Relaxed structures from a DFT study of gaseous SiF(OH)3; name: fluorotrihydroxysilane

They can include metastable forms and fragments. An ion may have rearranged or come apart. Learned potentials proposed many of the starting structures.

The cation of SiF(OH)3 (1 F, 3 H, 3 O and 1 Si atoms, charge +1, doublet), relaxed in ωB97X-D3(BJ):
8
pbc="F F F"
Si -0.122 -0.357 -0.022
F -1.321 -1.338 0.026
O -0.18 0.806 1.184
H -1.033 1.108 1.552
O -0.508 0.943 -1.002
H 0.185 1.569 -1.289
O 1.333 -0.911 -0.22
H 1.647 -1.821 -0.229
